Relaxed surfaces of MnPtSn (F-43m)

Miller indices refer to the conventional cell with roughly a = 6.3 Å. A slab's termination, or an adsorbate's site, needn't be the most stable one. Unless it was free, the lattice is the bulk crystal's, which may come from another functional.

A (110) slab (4 Mn, 4 Pt and 4 Sn atoms, net moment 17 μB), relaxed in RPBE:
12
Lattice="4.4405 0 0 0 6.2798 0 0 0 20.9407" pbc="T T F"
Sn 0 3.124 7.03
Mn 0 0.119 7.307
Pt 2.22 1.609 7.258
Pt 0 4.651 9.296
Mn 2.22 3.103 9.404
Sn 2.22 6.233 9.409
Sn 0 3.093 11.532
Mn 0 6.243 11.537
Pt 2.22 1.511 11.645
Mn 2.22 3.259 13.634
Pt 0 4.749 13.683
Sn 2.22 6.264 13.911

A (110) slab with O added as an adsorbate (8 Mn, 1 O, 8 Pt and 8 Sn atoms, net moment 32.9 μB), relaxed in RPBE with the first 12 atoms held:
25
Lattice="4.4405 6.2798 0 -4.4405 6.2798 0 0 0 20.9407" pbc="T T F"
Sn 0 3.124 5.78
Sn 0 9.404 5.78
Pt -2.22 7.889 6.008
Pt 2.22 7.889 6.008
Mn 0 0.119 6.057
Mn 0 6.399 6.057
Pt 0 4.651 8.046
Pt 0 10.93 8.046
Sn -2.22 6.233 8.159
Sn 2.22 6.233 8.159
Mn -2.22 9.383 8.154
Mn 2.22 9.383 8.154
Sn 0.026 3.078 10.285
Mn -0.003 6.232 10.299
Sn -0.026 9.358 10.285
Mn 0.003 12.512 10.299
Pt -2.22 7.781 10.364
Pt 2.22 7.8 10.398
Mn -2.22 3.255 12.363
Pt 0.023 4.709 12.429
Pt -0.023 10.989 12.429
Sn 2.22 6.235 12.636
Sn -2.22 6.26 12.639
Mn -2.22 9.368 12.554
O -2.22 8.016 13.728

A (110) slab (8 Mn, 8 Pt and 8 Sn atoms, net moment 34.1 μB), relaxed in RPBE with the first 12 atoms held:
24
Lattice="4.4405 6.2798 0 -4.4405 6.2798 0 0 0 20.9407" pbc="T T F"
Sn 0 3.124 5.78
Sn 0 9.404 5.78
Pt -2.22 7.889 6.008
Pt 2.22 7.889 6.008
Mn 0 0.119 6.057
Mn 0 6.399 6.057
Pt 0 4.651 8.046
Pt 0 10.93 8.046
Sn -2.22 6.233 8.159
Sn 2.22 6.233 8.159
Mn -2.22 9.383 8.154
Mn 2.22 9.383 8.154
Sn 0.001 3.098 10.285
Mn -0.005 6.247 10.283
Sn -0.001 9.378 10.285
Mn 0.005 12.527 10.283
Pt -2.22 7.795 10.398
Pt 2.22 7.793 10.398
Mn -2.22 3.269 12.381
Mn 2.22 3.256 12.394
Pt -0.004 4.759 12.432
Pt 0.004 11.039 12.432
Sn 2.22 6.265 12.646
Sn -2.22 6.281 12.672
